Relaxed structures: amorphous Si24As15Sb10Se51

A learned potential made each cell by melting and quenching, and DFT then relaxed it at 0 K.

A cell of the glass, with its volume free (As14Sb10Se49Si23), relaxed in r2SCAN+rVV10:
96
Lattice="14.3571 0 0 0 14.3571 0 0 0 14.3571" pbc="T T T"
Sb 8.096 4.554 0.091
Se 3.079 6.532 0.056
Si 14.157 10.833 0.271
Se 8.482 9.991 0.406
As 10.449 6.683 0.499
As 5.468 1.668 0.635
As 3.356 10.134 0.673
Si 14.096 2.832 0.944
Se 0.548 12.809 1.108
Se 9.158 0.3 1.493
Sb 3.815 4.496 1.508
Sb 6.124 7.64 1.602
As 13.572 9.182 1.837
Se 0.159 4.814 1.99
Si 6.969 0.589 2.141
As 6.42 5.062 2.095
Si 2.417 11.877 2.054
As 5.852 12.788 2.108
Se 13.426 1.276 2.474
As 2.447 8.685 2.493
Se 3.658 13.76 2.544
Sb 8.754 8.484 2.563
Se 11.646 10.388 2.673
Se 10.418 3.639 2.82
Si 9.424 1.628 3.344
As 4.517 8.026 3.721
Si 3.727 5.785 3.814
Si 12.107 2.514 3.882
Se 2.052 10.659 3.919
Se 7.291 1.685 4.124
Si 0.757 4.124 4.119
Se 2.167 2.322 4.187
Se 7.919 10.57 4.173
Si 11.852 9.694 4.841
Se 10.89 0.889 4.931
Se 1.727 5.981 4.981
Se 13.621 8.258 5
Se 5.086 4.521 5.181
Se 13.237 3.786 5.395
Se 10.395 8.144 5.661
Si 3.556 2.997 5.925
Si 8.495 9.367 5.974
Se 11.898 11.683 5.976
Se 6.906 7.71 6.091
Se 4.665 1.121 6.59
Se 8.009 4.13 6.635
Si 13.699 8.198 7.302
Se 1.322 9.343 7.259
Si 7.558 6.145 7.632
Se 2.497 3.729 7.797
Se 8.689 10.65 7.869
Si 10.992 10.923 7.93
Se 13.825 6.055 8.094
Se 8.98 0.657 8.164
Se 12.542 1.19 8.218
Se 4.697 9.241 8.266
Se 1.492 14.308 8.34
Sb 9.854 4.007 8.443
As 11.867 8.829 8.676
Sb 3.488 1.57 8.879
Se 9.397 6.575 8.854
Se 5.698 6.037 8.979
Si 2.553 9.134 9.134
Si 10.855 0.129 9.332
Si 14.322 0.959 9.641
As 6.031 3.745 9.613
Se 5.75 12.855 9.575
Se 11.34 12.273 9.743
Si 4.732 10.806 9.882
Se 2.406 7.173 10.304
Se 2.519 11.082 10.312
As 13.539 9.42 10.432
As 8.136 1.189 10.457
Se 0.622 3.014 10.515
As 8.308 3.637 10.591
Sb 14.185 6.801 10.564
Se 10.369 0.924 11.417
Se 10.022 8.97 11.619
Se 13.808 14.299 11.64
Se 5.946 10.116 11.707
Si 5.875 12.387 11.824
Sb 4.655 3.877 11.962
Si 12.139 9.314 12.404
Si 14.315 2.017 12.471
Sb 4.84 6.745 12.475
Se 7.61 6.549 12.777
Se 3.988 13.141 12.907
As 6.731 2.657 13.128
Se 7.551 13.248 13.051
Se 12.386 11.418 13.309
Se 1.533 9.846 13.481
Se 12.642 3.156 13.561
Si 9.23 8.185 13.614
Se 1.516 1.957 14.144
Sb 12.846 7.51 14.2
Si 5.664 13.78 14.3

A cell of the glass, with its volume free (As16Sb10Se53Si25), relaxed in r2SCAN+rVV10:
104
Lattice="14.4665 0 0 0 14.4665 0 0 0 14.4665" pbc="T T T"
Si 2.5 8.152 0.013
Si 5.051 2.788 0.425
Si 14.14 8.511 0.739
Se 1.436 9.923 1.004
Se 8.639 1.428 1.082
Se 7.477 8.652 1.097
Se 8.236 5.142 1.4
Si 7.173 3.096 1.523
Se 3.656 6.931 1.548
Si 6.735 10.733 1.521
Si 4.204 12.853 1.511
Se 2.059 13.594 1.643
Se 10.496 12.342 1.71
Se 0.126 2.089 1.816
As 12.389 1.038 2.019
Se 3.347 2.981 1.958
Se 4.484 10.651 2.031
Si 11.675 10.413 2.056
Se 13.586 7.186 2.506
Si 3.148 0.808 2.76
Se 10.329 8.792 2.929
Se 5.228 14.337 2.957
Se 13.559 10.93 3.275
Se 11.409 2.754 3.419
Si 7.678 5.156 3.651
Se 7.352 11.344 3.656
Se 6.707 3.093 3.766
Si 9.398 12.336 3.757
Se 6.401 7.016 3.863
Si 0.45 2.415 4.063
Si 13.911 8.811 4.096
Se 8.751 14.424 4.377
Se 0.699 4.655 4.491
Se 1.582 8.327 4.674
Se 2.194 1.111 4.802
Se 9.562 5.34 4.937
Si 12.852 2.09 5.094
Si 10.655 9.337 5.107
Sb 2.859 10.476 5.38
Se 10.731 11.582 5.443
Se 3.571 5.59 5.658
Se 12.546 14.402 5.717
Si 5.399 6.94 5.911
Se 12.583 8.406 5.932
Se 5.107 9.244 6.034
Se 8.754 8.94 6.28
Sb 10.167 0.744 6.412
Se 5.218 2.691 6.624
Si 8.845 6.712 6.639
Si 0.269 4.331 6.741
Se 12.612 3.498 6.897
Sb 5.553 13.162 7.092
Si 3.642 4.104 7.433
Se 6.808 6.233 7.583
Se 1.718 2.85 7.686
As 1.746 10.718 7.798
Se 0.362 6.266 7.941
Se 10.481 6.246 8.137
Se 9.551 13.319 8.079
Si 5.908 1.158 8.22
As 3.154 12.661 8.576
As 7.955 2.328 8.726
Se 6.555 11.607 8.764
Sb 3.427 8.977 8.888
Se 10.88 9.896 9.05
Se 3.97 5.316 9.358
Si 9.087 0.473 9.616
Si 1.75 5.876 9.76
Si 10.213 7.839 9.822
Se 13.201 12.81 9.838
Se 4.574 1.5 10.053
As 4.328 11.226 10.216
Se 11.088 1.392 10.388
Se 1.624 8.001 10.559
As 7.973 7.985 10.594
Sb 1.804 14.109 10.568
As 10.23 4.676 10.939
Se 0.785 4.28 11.06
Sb 12.243 10.713 11.095
Sb 6.805 2.157 11.248
Se 7.756 14.185 11.303
Si 11.995 14.01 11.36
As 11.595 6.724 11.461
As 8.224 5.899 11.945
Sb 2.363 11.952 12.063
Se 10.563 12.433 12.163
As 8.788 9.477 12.372
As 6.864 10.687 12.354
Se 4.099 8.702 12.946
Se 13.339 0.419 13.054
Se 2.457 1.18 13.08
Se 4.555 4.299 13.181
As 4.868 0.982 13.326
Si 10.593 4.389 13.285
As 9.654 2.142 13.443
Sb 1.968 3.82 13.4
As 10.042 6.733 13.471
Se 0.58 7.132 13.631
As 4.918 12.98 13.742
Se 12.72 4.043 14.073
Si 11.947 1.883 14.229
As 7.293 12.271 14.21
Sb 5.674 7.151 14.348
Se 12.282 9.65 14.443

A cell of the glass, with its volume free (As14Sb10Se49Si23), relaxed in r2SCAN+rVV10:
96
Lattice="14.1452 0 0 0 14.1452 0 0 0 14.1452" pbc="T T T"
Si 3.182 9.732 0.126
Si 13.753 8.51 0.167
Se 2.431 4.443 0.261
Se 3.585 0.748 0.465
Se 5.993 3.95 0.532
Se 12.135 10.108 0.52
Se 0.988 12.483 0.482
Si 7.503 2.278 0.895
Se 9.512 3.426 0.953
Se 11.531 13.567 0.986
Si 12.422 6.24 1.428
Si 13.088 11.967 1.445
Se 12.894 4.064 1.831
Se 0.128 7.464 2.13
Se 10.366 6.934 2.158
Se 2.793 9.839 2.384
Si 2.638 0.961 2.53
Se 0.376 1.089 2.484
Si 2.422 4.455 2.581
Si 1.69 11.858 2.582
Si 9.26 4.971 2.668
Sb 8.419 13.185 2.724
Se 6.897 1.198 2.772
As 7.044 5.906 2.897
Se 3.484 6.353 3.324
Se 3.636 2.748 3.534
Se 3.283 13.199 3.643
As 0.26 4.584 3.654
As 13.729 11.987 3.725
Se 6.941 11.459 4.022
Si 0.146 2.311 4.439
Se 10.194 14.124 4.413
As 6.442 4.173 4.604
As 8.02 7.511 4.611
Sb 13.266 9.484 4.623
Se 10.027 4.201 4.693
Se 12.422 1.858 5.515
Si 8.227 5.331 5.586
Sb 4.38 5.486 5.632
Se 1.486 9.594 5.692
Se 6.68 0.493 5.879
Sb 5.772 8.03 5.911
Si 6.733 12.371 6.117
Si 8.896 0.12 6.29
Sb 1.331 13.083 6.6
Sb 3.875 1.424 6.694
Se 11.855 10.316 6.759
Sb 0.886 1.779 6.867
Se 4.945 11.411 7.092
Se 8.686 12.242 7.345
As 10.452 6.988 7.428
Se 0.392 6.643 7.47
Se 9.447 1.831 7.745
Si 0.877 8.88 7.765
Se 5.556 3.161 7.943
As 8.577 5.357 7.929
As 8.937 8.881 8.098
As 7.062 7.293 8.164
Sb 3.575 13.363 8.412
As 13.134 10.004 8.714
Se 11.917 13.611 8.699
Si 7.387 2.077 8.807
As 14.056 12.323 8.849
As 3.658 7.156 8.888
Se 2.228 3.757 9.14
Si 1.677 5.933 9.226
Se 2.521 9.295 9.295
Se 12.624 3.326 9.499
Se 11.487 6.93 9.622
Se 6.66 0.198 9.938
Si 12.64 1.093 10.136
Si 9.723 8.242 10.26
As 0.847 0.701 10.39
Si 6.426 7.645 10.475
Se 7.925 3.4 10.629
Si 0.447 3.766 10.623
Se 5.973 9.883 10.598
Se 4.602 6.386 10.951
As 0.741 12.505 11.062
Se 0.598 5.985 11.225
Se 10.722 9.944 11.325
Si 6.606 1.804 11.587
Se 8.268 7.037 11.63
Se 4.384 2.427 11.746
Sb 8.934 11.794 11.747
Se 11.209 1.214 11.896
Se 0.843 2.255 12.286
Sb 11.594 12.9 12.588
Si 5.836 10.09 12.934
Se 1.389 9.022 12.982
Se 4.07 11.549 13.208
Se 7.603 0.736 13.346
Se 12.445 6.885 13.361
Se 7.807 10.732 13.86
Si 4.084 2.868 13.984
Se 5.004 8.316 14.128

A cell of the glass, with its volume free (As16Sb10Se53Si25), relaxed in r2SCAN+rVV10:
104
Lattice="14.6308 0 0 0 14.6308 0 0 0 14.6308" pbc="T T T"
As 2.364 11.62 0.018
Si 12.833 3.084 0.239
Si 12.966 10.58 0.348
Si 5.39 0.095 0.519
Se 10.851 9.759 0.688
Se 2.989 4.821 1.037
Se 7.568 0.459 1.169
As 4.411 8.244 1.159
Se 14.387 1.885 1.348
Se 6.976 10.925 1.339
Si 4.787 3.43 1.368
Se 6.848 4.45 1.53
Se 11.143 3.262 1.77
Se 13.725 11.828 1.962
Se 3.906 13.983 1.993
Sb 1.871 8.119 2.071
Se 10.484 11.223 2.536
Sb 1.972 10.975 2.569
Si 12.736 2.142 2.943
Si 8.314 10.491 3.036
Sb 4.861 11.788 3.173
As 14.239 5.186 3.338
As 12.226 6.675 3.25
Se 4.687 2.455 3.418
Se 8.41 8.253 3.532
Se 11.831 0.209 3.66
Si 6.54 3.776 3.69
Sb 13.672 8.748 4.084
Se 8.388 2.603 4.408
Se 2.754 7.308 4.394
Se 13.484 3.353 4.721
Se 6.054 5.666 4.85
Se 8.027 11.831 4.9
Si 0.95 6.144 5.143
Sb 11.554 10.346 5.108
As 10.878 6.144 5.24
Si 9.862 8.341 5.34
Se 14.533 12.641 5.312
Se 5.167 9.403 5.376
Se 3.873 13.002 5.524
Sb 13.075 0.062 5.927
Se 1.845 4.223 6.083
Si 7.073 10.279 6.325
As 14.365 7.704 6.445
Si 8.58 2.658 6.698
Si 4.283 11.115 6.67
Se 4.997 2.552 6.802
Se 10.971 13.397 6.817
Si 5.858 4.69 6.882
As 12.579 6.112 7.034
Se 10.82 2.536 7.19
As 8.477 8.65 7.308
Sb 1.406 12.808 7.455
Se 7.861 0.694 7.691
Se 2.357 10.388 7.658
Se 7.955 4.54 7.804
As 11.975 9.756 7.824
Si 10.126 0.519 8.018
Si 2.707 4.773 8.114
Se 4.586 6.134 8.143
As 9.731 10.704 8.107
Se 6.109 11.406 8.076
As 11.295 7.52 8.607
Se 14.385 2.333 8.673
Si 3.906 2.839 8.81
Sb 13.622 13.234 9.126
Se 3.095 0.76 9.265
Se 1.159 5.914 9.365
Si 14.615 4.083 10.145
Se 10.724 0.33 10.206
Si 1.099 1.363 10.253
As 12.326 4.783 10.332
Sb 12.748 10.761 10.351
Se 5.413 3.377 10.47
Se 7.983 6.751 10.496
As 12.832 7.199 10.526
As 10.02 10.701 10.583
Sb 8.957 13.119 10.763
Se 5.049 8.725 10.888
As 5.996 1.149 10.97
Se 0.37 14.093 11.2
Se 1.666 10.194 11.294
Se 1.274 3.073 11.762
Si 6.49 7.41 12.089
Se 7.867 1.752 12.252
Si 9.341 6.953 12.335
Se 11.351 8.031 12.264
Si 3.257 8.91 12.338
Si 11.887 4.402 12.605
Se 2.218 6.945 12.846
Se 12.02 2.143 12.957
Se 5.586 5.539 13.068
Se 13.411 11.908 13.062
Se 9.707 4.853 13.171
Se 9.566 13.161 13.281
Se 5.753 13.447 13.255
Si 0.685 10.555 13.355
Se 7.985 8.304 13.613
Si 7.776 14.488 13.617
Se 13.454 5.152 14.103
As 4.241 10.083 14.14
Se 4.396 1.98 14.298
Si 3.888 6.449 14.334
Se 14.191 8.762 14.266

A cell of the glass, with its volume free (As14Sb10Se49Si23), relaxed in r2SCAN+rVV10:
96
Lattice="14.3909 0 0 0 14.3909 0 0 0 14.3909" pbc="T T T"
Si 13.101 2.339 0.024
As 1.447 4.505 0.589
Se 4.718 10.01 0.603
Se 1.325 11.191 0.83
Si 6.966 13.028 0.822
Se 5.324 5.454 0.872
Si 10.313 11.892 0.946
Si 7.984 9.254 1.013
Se 10.173 9.697 1.508
Se 12.409 12.634 1.465
Si 7.221 6.485 1.631
As 5.004 13.658 2.02
Sb 5.803 1.846 2.078
Se 8.839 13.184 2.145
Se 13.372 1.679 2.198
Se 8.961 5.233 2.383
Se 3.401 2.775 2.509
Sb 14.007 4.144 2.631
Si 4.174 4.93 2.79
Se 6.913 8.4 2.87
Se 2.513 6.593 3.045
Se 0.197 9.828 3.706
Se 3.856 10.867 4.185
Se 5.528 5.001 4.601
Se 11.148 3.597 4.669
Se 1.032 3.428 4.761
Se 13.41 6.697 4.837
Sb 6.55 1.628 4.901
Sb 8.773 4.661 4.946
Si 2.06 9.654 5.022
As 3.288 7.538 5.111
Se 10.282 11.169 5.093
Se 13.475 13.029 5.146
Se 6.335 13.374 5.084
Se 10.028 0.326 5.276
Si 13.768 10.809 5.611
Si 4.28 12.573 5.661
Se 2.633 14.16 5.811
Si 11.851 5.38 5.893
Si 0.317 5.191 5.96
Si 11.338 12.995 5.992
Sb 4.401 3.081 6.205
As 11.757 9.639 6.239
Se 10.018 6.593 6.321
Se 7.421 9.475 6.73
Se 1.998 6.458 6.935
Se 1.158 10.369 7.014
As 10.306 1.511 7.362
Se 13.215 4.571 7.589
Se 8.117 2.523 7.751
Se 4.313 11.841 7.851
Si 3.337 13.883 7.966
Sb 4.6 5.716 8.066
Si 10.965 10.703 8.242
Si 8.598 10.689 8.267
Se 7.821 12.839 8.294
As 11.766 12.913 8.352
Se 4.873 1.145 8.474
Se 7.319 6.185 8.48
Si 6.661 8.449 8.657
Si 9.712 14.023 8.7
Se 4.485 8.469 9.036
Sb 14.174 7.63 9.231
As 1.887 3.552 9.478
Se 1.855 14.239 9.652
Si 8.835 2.687 9.942
Si 3.225 1.687 10.007
Se 10.588 4.147 9.967
Se 7.909 9.583 10.198
Se 11.372 9.634 10.201
As 13.745 10.064 10.341
As 3.402 5.197 10.469
Se 9.414 0.629 10.739
Sb 8.774 5.796 10.75
Se 12.574 6.544 10.964
As 1.802 7.014 10.987
As 0.15 3.252 11.23
Se 7.305 3.702 11.286
Si 0.07 5.572 11.823
Se 2.629 11.236 11.907
Se 4.324 2.017 11.963
Sb 5.296 13.973 12.184
Se 14.006 13.253 12.412
Se 13.794 9.441 12.658
Si 0.642 11.282 13.056
Se 10.338 12.123 13.059
Se 11.422 1.137 13.449
Se 7.407 0.157 13.541
Sb 1.138 2.278 13.516
Si 12.141 13.385 13.702
As 14.051 5.931 14.129
Se 8.004 7.395 14.056
As 6.779 10.886 14.086
Si 3.292 11.523 14.098
Se 12.125 4.44 14.261
As 3.706 13.808 14.329

A cell of the glass, with its volume free (As16Sb10Se53Si25), relaxed in r2SCAN+rVV10:
104
Lattice="14.5748 0 0 0 14.5748 0 0 0 14.5748" pbc="T T T"
Sb 5.577 3.187 0.073
Se 12.695 7.775 0.057
Se 6.373 8.832 0.148
Si 4.986 14.497 0.121
Si 9.426 4.444 0.212
Se 10.29 10.678 0.227
Si 11.056 12.841 0.263
Se 4.927 12.309 0.797
Se 3.224 1.159 0.88
Se 6.713 1.014 1.047
Se 9.129 6.509 1.135
Si 11.986 9.51 1.307
Se 13.772 10.87 1.754
Se 9.633 3.026 1.961
As 11.254 14.108 2.238
As 5.879 6.061 2.405
Si 5.938 8.502 2.457
Se 2.315 6.579 2.696
As 8.904 13.504 2.819
Se 13.384 5.813 3.05
Se 1.841 13.095 3.088
Se 11.023 8.822 3.24
Se 0.626 2.163 3.284
Se 4.085 9.582 3.287
Sb 9.643 5.242 3.364
Se 7.562 9.732 3.54
Si 4.08 5.788 3.924
As 10.828 12.445 3.976
As 7.114 4.842 4.138
Si 0.789 5.767 4.17
Si 12.713 7.668 4.242
Si 1.047 0.239 4.426
Se 3.837 3.55 4.381
Se 5.505 12.954 4.437
Se 8.544 0.643 4.499
Si 5.692 10.662 4.521
Si 1.565 3.639 4.772
As 12.237 1.34 4.907
Se 14.429 8.994 4.884
Si 3.268 12.988 4.858
Se 13.74 14.075 5.434
Si 10.489 14.338 5.42
Se 2.807 0.367 5.916
Se 4.319 6.889 5.917
Se 2.48 11.161 6.007
Se 11.539 7.031 6.074
As 0.814 7.165 6.121
Sb 6.854 6.432 6.292
Se 6.023 10.186 6.737
Se 1.197 3.405 7.031
Se 10.077 3.065 7.135
Si 13.398 6.312 7.212
As 12.176 1.891 7.286
Si 13.516 3.954 7.424
Si 4.07 10.99 7.624
Se 6.863 4.242 7.737
As 10.631 13.795 7.652
Se 9.707 10.102 7.962
Sb 8.836 0.969 8.224
As 4.651 3.662 8.54
Se 9.818 6.372 8.557
Se 4.189 12.894 8.915
Se 3.363 9.485 9.188
Se 13.334 7.414 9.257
Si 9.035 8.365 9.299
Se 3.82 5.732 9.484
Se 6.777 8.047 9.453
Se 13.429 3.66 9.736
Si 10.297 10.921 10.012
Se 12.548 11.404 10.074
Sb 9.043 4.911 10.545
Si 3.761 11.325 10.527
Se 9.913 1.532 10.628
As 5.988 3.119 10.629
Se 8.861 12.569 10.638
Se 14.063 0.22 10.68
Si 13.096 5.668 10.751
Si 5.271 5.317 11.202
Se 9.812 9.105 11.325
Si 12.499 13.347 11.334
As 7.192 6.75 11.449
Se 5.787 10.878 11.523
Se 1.819 11.836 11.604
Si 10.308 14.109 11.57
Se 2.472 2.58 11.899
Sb 0.858 8.234 11.86
As 11.048 6.048 12.012
Sb 12.645 1.857 12.328
Si 4.654 2.146 12.317
Se 0.177 5.792 12.357
Se 5.068 14.451 12.391
As 13.071 9.266 12.761
Sb 4.389 8.23 12.931
Se 4.083 5.655 13.197
Se 7.863 3.773 13.287
Sb 1.547 0.652 13.434
Se 13.14 13.046 13.638
Se 11.454 4.358 13.715
Sb 6.807 11.507 13.836
Se 9.589 14.215 13.764
As 1.991 11.184 13.955
Si 14.175 10.942 14.078
As 2.071 8.701 14.226
Se 14.207 1.943 14.496
